Relaxed surfaces of Zn5Se4S (I-4)

Miller indices refer to the conventional cell with roughly a = 8.9 Å, c = 5.6 Å. A slab's termination, or an adsorbate's site, needn't be the most stable one. Unless it was free, the lattice is the bulk crystal's, which may come from another functional.

A (120) slab (6 S, 24 Se and 30 Zn atoms), relaxed in r2SCAN:
60
Lattice="5.6099 0 0 0 19.8292 0 0 0 23.9762" pbc="T T F"
Se 2.77 1.991 6.842
Se 2.784 5.984 6.823
Se 2.796 17.793 6.847
Se 2.79 13.886 6.863
S 2.806 9.919 6.994
Zn 3.904 3.984 7.476
Zn 3.859 7.989 7.527
Zn 3.843 11.857 7.522
Zn 3.88 19.818 7.475
Zn 3.962 15.841 7.56
Zn 1.55 1.974 8.947
Zn 1.504 5.956 8.89
Zn 1.527 9.922 8.913
Zn 1.453 13.946 8.897
Zn 1.456 17.774 8.881
Se 0.088 11.908 9.037
S 0.089 15.859 9.046
Se 0.092 19.819 9.026
Se 0.089 3.952 9.056
Se 0.084 7.947 9.066
S 2.875 1.982 10.935
Se 2.878 13.903 10.947
Se 2.877 17.839 10.922
Zn 4.234 0.058 11.009
Zn 4.23 3.906 11.046
Se 2.87 5.952 10.969
Se 2.874 9.897 11.004
Zn 4.353 15.867 10.993
Zn 4.337 7.925 11.13
Zn 4.289 11.902 11.06
Zn 1.532 1.99 12.847
Zn 1.425 6.009 12.93
Zn 1.485 17.842 12.916
Se 0.069 0.018 12.972
Se 0.065 3.962 13.007
S 0.07 7.932 13.041
Zn 1.429 9.856 12.967
Zn 1.548 13.876 12.984
Se 0.073 15.841 13.029
Se 0.072 11.905 13.054
Se 2.889 1.967 14.91
Se 2.894 5.962 14.92
Se 2.897 9.925 14.95
S 2.894 13.884 14.93
Se 2.893 17.836 14.939
Zn 4.355 7.941 15.029
Zn 4.308 3.958 15.086
Zn 4.261 11.97 15.095
Zn 4.258 15.798 15.079
Zn 4.332 19.822 15.064
Zn 1.054 1.926 16.45
Zn 1.157 13.903 16.416
Zn 1.099 5.93 16.5
Zn 1.075 9.926 16.501
Zn 1.038 17.887 16.455
S 0.001 19.824 16.982
Se 5.575 7.924 17.134
Se 5.601 11.95 17.129
Se 5.595 15.857 17.114
Se 5.589 3.931 17.153

A (312) slab (6 S, 24 Se and 30 Zn atoms), relaxed in r2SCAN with the first 20 atoms held:
60
Lattice="6.8693 0 0 2.288 16.1918 0 0 0 23.9969" pbc="T T F"
Zn 2.259 4.012 10.936
Zn 4.58 0.809 11.005
Se 4.589 3.254 10.998
Se 2.279 6.46 11.014
Se 6.853 9.717 10.992
Zn 4.57 10.606 11.013
S 4.579 12.953 11.005
Zn 2.366 13.732 10.994
Se 2.305 16.187 11.017
Zn 6.831 7.269 11.077
Zn 5.693 13.727 12.919
Se 1.129 3.241 12.975
Zn 5.716 4.13 12.996
S 5.724 6.476 12.988
Zn 3.511 7.256 12.977
Se 3.45 9.71 13
Zn 8.013 10.524 12.988
Se 8.022 12.97 12.981
Se 5.713 16.176 12.997
Zn 1.107 0.792 13.061
Se 0.102 0.086 6.86
Se 4.623 3.296 6.878
Se 2.327 6.508 6.868
Se 4.689 12.998 6.889
S 6.918 9.738 6.98
Zn 4.882 1.016 7.486
Zn 7.166 7.558 7.52
Zn 4.947 10.715 7.494
Zn 2.611 13.995 7.487
Zn 2.541 4.237 7.561
Zn 1.1 0.867 8.949
Zn 5.75 3.992 8.925
Zn 3.382 7.244 8.935
Zn 7.97 10.483 8.898
S 1.115 3.224 9.039
Se 3.419 9.702 9.029
Se 7.993 12.934 9.034
Zn 5.65 13.709 9.015
Se 5.68 16.173 9.039
Se 5.704 6.448 9.056
Se 2.264 6.459 14.945
Se 4.544 12.944 14.942
Se 4.563 3.211 14.953
Zn 6.793 7.233 14.979
Se 6.841 9.694 14.973
S 9.133 16.173 14.955
Zn 4.611 0.745 15.05
Zn 2.243 4.006 15.065
Zn 4.526 10.497 15.094
Zn 2.244 13.815 15.057
Zn 1.41 0.98 16.433
Zn 6.018 4.275 16.517
Zn 3.719 7.568 16.488
Zn 8.381 10.732 16.489
Zn 6.048 13.968 16.491
S 3.479 9.753 17.014
Se 3.501 0.053 17.11
Se 1.201 3.248 17.132
Se 5.788 6.565 17.101
Se 8.124 13.01 17.135

A (130) slab (8 S, 32 Se and 40 Zn atoms), relaxed in r2SCAN with the first 30 atoms held:
80
Lattice="11.2198 0 0 2.8049 14.0214 0 0 0 25.1571" pbc="T T F"
Zn 1.346 1.903 10.624
Zn 6.956 1.903 10.624
Se 5.611 3.928 10.937
Se 11.221 3.928 10.937
Zn 1.459 5.877 11.257
Zn 7.069 5.877 11.257
Se 5.609 7.831 11.479
Se 11.219 7.831 11.479
Zn 7.012 9.815 11.758
Zn 12.622 9.815 11.758
Se 5.609 11.798 12.036
Se 11.219 11.798 12.036
Zn 7.069 13.753 12.259
Zn 12.679 13.753 12.259
Se 2.806 1.681 12.579
Se 8.416 1.681 12.579
Zn 4.151 3.705 12.891
Zn 9.761 3.705 12.891
S 2.805 5.609 13.16
S 8.415 5.609 13.16
Zn 4.151 7.512 13.428
Zn 9.761 7.512 13.428
Se 2.806 9.536 13.741
Se 8.416 9.536 13.741
Zn 4.264 11.486 14.061
Zn 9.874 11.486 14.061
Se 2.804 13.44 14.283
Se 8.414 13.44 14.283
Zn 1.402 1.402 14.562
Zn 7.012 1.402 14.562
Se 11.187 4.382 6.738
S 11.12 8.405 7.511
S 5.463 8.548 7.486
Zn 12.009 6.311 7.632
Se 11.105 12.325 7.947
Se 5.473 12.442 7.956
Zn 6.996 7.219 8.167
Zn 12.161 10.234 8.289
Zn 6.543 10.4 8.317
Se 2.646 2.166 8.531
Se 8.266 2.174 8.573
Zn 10.062 3.795 8.682
Zn 3.895 0.207 8.947
Zn 9.445 0.166 8.889
Se 2.775 6.181 9.174
Se 8.53 6.018 9.291
Zn 3.78 4.013 9.391
Zn 9.903 8.084 9.422
Zn 4.208 8.131 9.459
Se 2.818 10.112 9.786
Se 8.421 10.07 9.774
Zn 9.826 12.109 9.997
Zn 4.182 12.156 10.013
S 8.44 13.985 10.392
S 14.016 14.01 10.362
Se 5.629 3.414 14.798
Se 11.212 3.408 14.839
Zn 1.48 5.341 15.145
Zn 7.103 5.351 15.13
Se 5.633 7.319 15.374
Se 11.225 7.336 15.397
Zn 6.953 9.353 15.73
Zn 12.677 9.345 15.772
Zn 6.554 13.339 15.802
S 11.343 11.317 15.875
S 5.597 11.244 15.988
Zn 3.828 3.168 16.341
Zn 9.391 3.122 16.385
Zn 12.801 13.487 16.496
Se 8.225 1.106 16.654
Se 2.632 1.161 16.696
Zn 9.401 7.014 16.909
Zn 3.799 7.107 16.908
Zn 9.897 10.267 17.061
Se 2.686 5.048 17.235
Se 8.241 5.018 17.261
Zn 3.747 11.155 17.49
Se 8.252 8.948 17.844
Se 2.715 9.003 17.804
Se 2.777 12.997 18.425
